Relaxed point defects in SnCa3Se4 (Cmmm)

Each is one defect in a periodic cell, named by the atoms that it adds and removes. Nearby atoms may have rearranged, and its site needn't be the most stable one. Unless it was free, the lattice is the bulk crystal's, which may come from another functional.

Sn in place of one Se atom (Ca18Se23Sn7, charge -2), loosely relaxed in r2SCAN:
48
Lattice="-5.98 4.2339 -8.4355 5.98 4.2339 -8.4355 0 -8.4678 -8.4355" pbc="T T T"
Sn 0.004 0.187 -21.274
Se 0.001 6.217 -19.085
Ca -2.967 -2.131 -18.956
Ca 2.972 -2.131 -18.958
Se 0.004 2.174 -18.955
Se 0.002 -2.252 -18.856
Sn 0 -0.032 -16.968
Se -2.982 0.034 -16.909
Se 2.989 0.033 -16.912
Ca 0.002 4.264 -16.891
Ca -2.921 -2.14 -14.768
Ca 2.926 -2.143 -14.769
Ca -2.979 2.106 -14.771
Ca 2.984 2.106 -14.772
Se 0.005 2.192 -14.762
Se 0.001 6.242 -14.756
Se 0.001 -2.175 -14.747
Ca 0.003 -4.247 -12.656
Sn 0.007 0.031 -12.662
Se -2.965 4.222 -12.651
Se 2.971 4.222 -12.651
Se -2.905 -4.264 -12.637
Se 2.911 -4.266 -12.637
Se -2.974 0.027 -12.643
Se 2.98 0.024 -12.647
Ca 0.002 4.262 -12.625
Se 0.003 -6.305 -10.574
Ca -2.997 -2.117 -10.581
Se 0.003 -2.135 -10.569
Ca 3.003 -2.12 -10.581
Se 0.005 2.15 -10.561
Ca -3.009 2.115 -10.54
Ca 3.015 2.113 -10.54
Ca 0.004 -4.206 -8.49
Se -3.006 -0.011 -8.436
Sn 0.005 0 -8.413
Se 3.011 -0.014 -8.437
Se -2.912 4.192 -8.437
Ca 0.002 4.188 -8.398
Se 2.918 4.192 -8.436
Sn 0.007 -8.306 -8.286
Sn 0.005 -6.318 -6.356
Se 0.001 -2.12 -6.366
Ca -3.01 2.121 -6.318
Se 0.005 2.118 -6.309
Ca 3.015 2.118 -6.319
Ca 0.005 -4.235 -4.237
Sn 0.002 -0.035 -4.153

Sn in place of one Se atom (Ca18Se23Sn7, charge -1, atomic moments summing to 0.6 μB), loosely relaxed in r2SCAN:
48
Lattice="-5.98 4.2339 -8.4355 5.98 4.2339 -8.4355 0 -8.4678 -8.4355" pbc="T T T"
Sn 0.015 0.145 -21.191
Ca -2.955 -2.124 -18.976
Ca 2.969 -2.134 -18.963
Se 0.004 2.179 -18.993
Se -0.005 6.324 -18.965
Se 0 -2.265 -18.859
Sn -0.002 -0.03 -16.967
Se -2.985 0.02 -16.905
Se 2.992 0.02 -16.907
Ca -0.001 4.241 -16.872
Sn -5.885 -4.079 -16.755
Se 0 -2.185 -14.763
Ca -2.887 -2.148 -14.776
Ca 2.906 -2.117 -14.755
Ca -2.982 2.104 -14.777
Ca 2.978 2.108 -14.776
Se 0.001 2.175 -14.765
Se 0.007 6.273 -14.787
Ca 0.007 -4.261 -12.654
Se -3.025 0.002 -12.667
Sn 0.001 0.036 -12.665
Se -2.968 4.219 -12.659
Se 2.971 4.22 -12.651
Se -2.907 -4.266 -12.639
Se 2.924 -4.256 -12.644
Se 2.973 0.034 -12.635
Ca 5.943 0.064 -12.616
Ca 0.002 4.257 -12.641
Ca -2.997 -2.123 -10.579
Se 0.001 -2.138 -10.58
Ca 2.999 -2.12 -10.575
Ca -2.991 2.099 -10.557
Se -0.002 2.14 -10.561
Se 0.017 -6.349 -10.547
Ca 2.988 2.123 -10.526
Ca 0.003 -4.178 -8.51
Se -2.956 4.18 -8.462
Se -3.009 -0.011 -8.443
Sn 0.002 -0.002 -8.428
Se 3.01 -0.014 -8.44
Ca 0.014 4.175 -8.41
Se 2.955 4.207 -8.434
Sn 0.016 -6.337 -6.353
Se -0.004 -2.145 -6.344
Ca -3.005 2.107 -6.313
Se 0.003 2.122 -6.314
Ca 3.014 2.118 -6.325
Sn 0.002 -0.002 -4.203
